Relaxed surfaces of Sn3ZnO7 (P2/m)

Miller indices refer to the conventional cell with roughly a = 16.1 Å, b = 3.2 Å, c = 10.6 Å, beta = 94.5°. A slab's termination, or an adsorbate's site, needn't be the most stable one. Unless it was free, the lattice is the bulk crystal's, which may come from another functional.

A (100) slab (28 O, 12 Sn and 4 Zn atoms), relaxed in r2SCAN with the first 18 atoms held:
44
Lattice="3.2188 0 0 0 10.7638 0 0 0 29.0967" pbc="T T F"
O 0 3.223 11.587
O 1.609 9.126 11.917
Sn 1.609 1.998 12.133
O 1.609 5.507 12.362
O 0 0.761 12.571
Sn 0 9.57 13.158
O 0 7.546 13.753
O 1.609 2.753 13.984
Sn 1.609 6.379 14.189
O 1.609 9.818 14.424
Zn 0 3.05 14.898
O 0 5.23 14.998
O 1.609 7.1 16.211
Zn 1.609 9.358 16.298
O 0 2.549 16.764
Sn 0 5.973 17.029
O 0 9.589 17.228
O 1.609 4.782 17.471
O 0 5.105 7.184
O 1.609 0.451 7.744
Zn 0 6.963 7.661
Sn 1.609 3.999 7.961
O 1.609 7.734 8.084
O 0 2.788 8.162
Sn 0 0.761 8.882
O 0 9.597 9.642
O 1.609 4.84 9.78
Sn 1.609 8.421 10.01
O 1.609 1.323 10.198
O 0 7.099 10.435
Sn 0 5.167 11.086
Sn 1.609 2.773 17.993
O 1.609 0.871 18.694
O 0 6.755 18.87
Sn 0 10.313 19.086
O 0 3.17 19.313
O 1.609 9.153 19.551
Sn 1.609 7.245 20.27
O 1.609 5.196 20.865
O 0 0.264 21.018
Sn 0 3.986 21.128
Zn 1.609 1.039 21.416
O 0 7.468 21.406
O 1.609 2.905 21.924

A (10-3) slab (84 O, 36 Sn and 12 Zn atoms), relaxed in r2SCAN with the first 48 atoms held:
132
Lattice="3.2188 0 0 0 49.0328 0 0 0 24.9026" pbc="T T F"
O 1.609 46.361 10.577
O 0 9.865 10.659
O 0 37.066 10.725
O 1.609 0.57 10.807
O 0 40.285 10.957
O 1.609 31.016 11.15
O 0 21.805 11.34
O 1.609 12.188 11.577
O 0 2.908 11.729
Zn 0 43.498 11.773
Sn 1.609 10.064 11.889
O 1.609 42.544 11.886
O 0 33.259 12.049
Zn 1.609 34.217 12.005
Sn 0 0.771 12.062
Sn 0 25.32 12.076
O 1.609 26.609 12.081
Sn 1.609 16.083 12.236
O 0 17.344 12.273
O 1.609 24.016 12.27
Sn 1.609 40.581 12.265
O 1.609 8.101 12.387
O 0 14.72 12.377
O 1.609 5.44 12.515
Sn 0 6.771 12.451
Sn 0 31.287 12.451
O 0 47.854 12.526
Sn 1.609 21.993 12.638
O 1.609 38.558 12.633
O 0 45.23 12.629
Sn 1.609 46.491 12.667
Sn 0 12.77 12.841
O 1.609 35.965 12.822
Sn 0 37.255 12.826
Zn 1.609 28.357 12.897
O 0 29.315 12.853
Sn 1.609 3.477 13.014
O 1.609 20.03 13.017
Zn 0 19.076 13.129
O 0 10.633 13.174
O 1.609 1.354 13.326
O 0 40.769 13.563
O 1.609 31.558 13.752
O 0 22.289 13.946
O 1.609 12.971 14.096
O 0 3.677 14.244
O 0 25.508 14.178
O 1.609 16.214 14.326
O 0 43.089 7.041
O 1.609 33.85 7.189
O 0 24.666 7.493
O 1.609 14.915 7.789
O 0 6.155 7.851
Sn 1.609 43.417 8.133
O 1.609 45.545 8.084
O 0 36.349 8.214
O 1.609 10.989 8.3
Sn 0 34.236 8.275
O 0 17.494 8.409
O 0 1.572 8.572
O 1.609 8.447 8.566
Sn 0 9.707 8.638
Sn 1.609 24.903 8.635
O 1.609 26.978 8.554
O 1.609 41.323 8.646
Zn 0 27.802 8.664
O 0 48.019 8.68
Sn 1.609 0.318 8.825
Zn 1.609 18.281 8.837
O 0 29.732 8.819
O 1.609 38.784 8.834
Zn 1.609 12.906 8.866
Sn 0 15.475 8.876
Sn 1.609 6.276 9.009
O 1.609 22.737 8.97
O 0 32.246 8.955
Sn 0 40.091 9.001
O 1.609 20.205 9.199
Sn 1.609 31.003 9.167
Sn 0 45.983 9.321
Sn 0 21.542 9.352
O 1.609 4.262 9.478
Sn 1.609 36.745 9.478
Zn 0 3.4 9.568
O 0 13.53 9.574
O 0 43.902 9.619
O 1.609 34.691 9.763
O 0 25.03 10.077
O 1.609 16.03 10.233
O 0 6.662 10.425
O 0 6.88 14.477
O 1.609 46.544 14.669
O 0 37.545 14.826
O 1.609 27.883 15.14
O 0 0.012 15.328
Zn 0 10.141 15.335
O 0 18.672 15.283
O 1.609 9.279 15.425
Sn 1.609 25.829 15.425
Sn 0 16.591 15.581
Sn 0 41.032 15.551
Sn 1.609 31.572 15.735
O 1.609 42.369 15.704
Sn 1.609 7.266 15.894
Sn 0 22.483 15.902
O 0 30.328 15.948
O 1.609 39.837 15.933
Zn 1.609 0.635 16.037
Sn 0 47.099 16.026
Sn 1.609 13.223 16.077
O 1.609 23.79 16.069
O 0 32.842 16.084
Zn 1.609 44.293 16.066
O 0 14.555 16.223
Zn 0 34.773 16.239
Sn 0 3.834 16.265
O 1.609 5.094 16.336
O 0 11.97 16.33
O 1.609 21.252 16.257
O 1.609 35.596 16.348
Sn 1.609 37.672 16.267
O 0 45.08 16.493
O 1.609 2.552 16.603
Sn 0 28.338 16.628
O 0 26.225 16.689
O 1.609 17.029 16.819
Sn 1.609 19.157 16.77
O 0 7.386 17.052
O 1.609 47.659 17.114
O 0 37.908 17.41
O 1.609 28.725 17.713
O 0 19.485 17.861

A (10-1) slab (56 O, 24 Sn and 8 Zn atoms), relaxed in r2SCAN:
88
Lattice="3.2188 0 0 0 19.0903 0 0 0 32.3762" pbc="T T F"
O 0 10.838 7.08
O 0 18.942 7.703
O 1.609 4.612 7.83
O 1.609 8.394 7.806
Sn 1.609 10.417 8.142
Zn 0 7.621 8.222
Sn 1.609 0.8 8.42
O 0 2.192 8.723
O 1.609 12.529 8.713
Sn 0 4.206 8.926
Sn 0 13.627 9.309
O 0 10.136 9.634
O 1.609 14.916 9.582
O 0 6.299 9.662
O 1.609 0.19 10.334
O 1.609 4.209 10.487
Sn 1.609 6.211 11.056
Zn 1.609 16.221 11.057
O 1.609 8.248 11.194
O 0 13.063 11.242
O 0 17.103 11.325
Sn 0 9.52 11.559
Sn 0 0.02 11.655
O 0 1.977 12.024
O 1.609 10.791 12.053
Zn 1.609 2.957 12.198
O 0 5.992 12.27
Sn 1.609 12.738 12.498
O 1.609 14.864 12.88
O 1.609 18.832 12.954
O 0 8.904 13.521
O 1.609 4.16 13.761
O 0 12.852 13.843
Sn 0 5.351 14.265
Sn 0 14.98 14.276
O 0 16.964 14.53
O 1.609 6.654 14.557
Sn 1.609 8.688 14.843
Sn 1.609 18.294 14.879
O 1.609 10.672 15.217
O 0 0.363 15.372
O 1.609 14.704 15.511
Zn 0 11.517 15.648
O 0 8.454 16.145
O 0 4.79 16.231
Zn 0 1.728 16.728
O 1.609 17.631 16.866
O 0 12.882 17.004
O 1.609 2.573 17.159
Sn 1.609 4.556 17.533
Sn 1.609 14.041 17.498
O 1.609 6.59 17.82
O 0 15.371 17.846
Sn 0 7.894 18.111
Sn 0 17.355 18.101
O 0 0.392 18.533
O 1.609 9.084 18.616
O 0 4.34 18.855
O 1.609 13.502 19.423
O 1.609 17.471 19.496
Sn 1.609 0.506 19.878
O 0 7.253 20.106
Zn 1.609 10.287 20.178
O 1.609 2.453 20.323
O 0 11.268 20.352
Sn 0 13.225 20.721
Sn 0 3.725 20.817
O 0 0.181 21.135
O 0 15.232 21.051
O 1.609 4.997 21.182
Sn 1.609 7.034 21.32
Zn 1.609 16.114 21.319
O 1.609 9.036 21.89
O 1.609 13.054 22.042
O 0 3.109 22.743
O 0 6.945 22.714
O 1.609 17.418 22.794
Sn 0 18.708 23.067
Sn 0 9.038 23.45
O 1.609 0.715 23.664
O 0 11.052 23.653
Sn 1.609 12.444 23.956
Sn 1.609 2.827 24.234
Zn 0 5.623 24.154
O 1.609 8.632 24.546
O 1.609 4.851 24.571
O 0 13.392 24.673
O 0 2.407 25.296

A (001) slab (28 O, 12 Sn and 4 Zn atoms), relaxed in r2SCAN with the first 18 atoms held:
44
Lattice="3.2188 0 0 0 16.0344 0 0 0 25.4626" pbc="T T F"
Sn 1.609 7.273 10.78
O 0 2.658 11.445
O 0 11.041 11.511
O 1.609 5.442 11.58
Sn 1.609 1.42 11.684
Zn 0 4.535 11.9
O 1.609 13.509 11.896
O 0 7.85 11.991
O 0 0.121 12.121
Sn 1.609 11.506 12.667
Sn 0 14.355 13.002
O 1.609 9.7 13.584
O 1.609 2.005 13.695
O 0 12.343 13.796
Sn 0 8.416 13.939
O 0 4.489 14.081
O 1.609 14.826 14.182
O 1.609 7.132 14.293
O 1.609 7.111 6.981
Sn 0 6.092 7.644
O 1.609 15.271 7.613
O 0 1.898 7.662
Zn 1.609 2.81 7.907
O 1.609 4.717 7.912
Sn 0 0.062 8.552
O 1.609 11.581 8.922
Zn 1.609 13.616 8.964
O 0 6.856 9.541
Sn 0 10.466 9.566
O 0 14.288 9.616
O 1.609 0.844 9.761
O 1.609 9.192 9.856
Sn 0 2.612 14.864
Sn 1.609 5.369 15.392
O 0 9.099 15.843
O 0 0.756 15.942
O 1.609 3.279 15.976
Zn 0 12.351 15.988
Sn 1.609 15.489 16.069
O 0 5.879 16.418
O 1.609 11.553 16.444
O 0 14.3 16.571
Sn 1.609 9.656 17.145
O 0 9.68 18.327
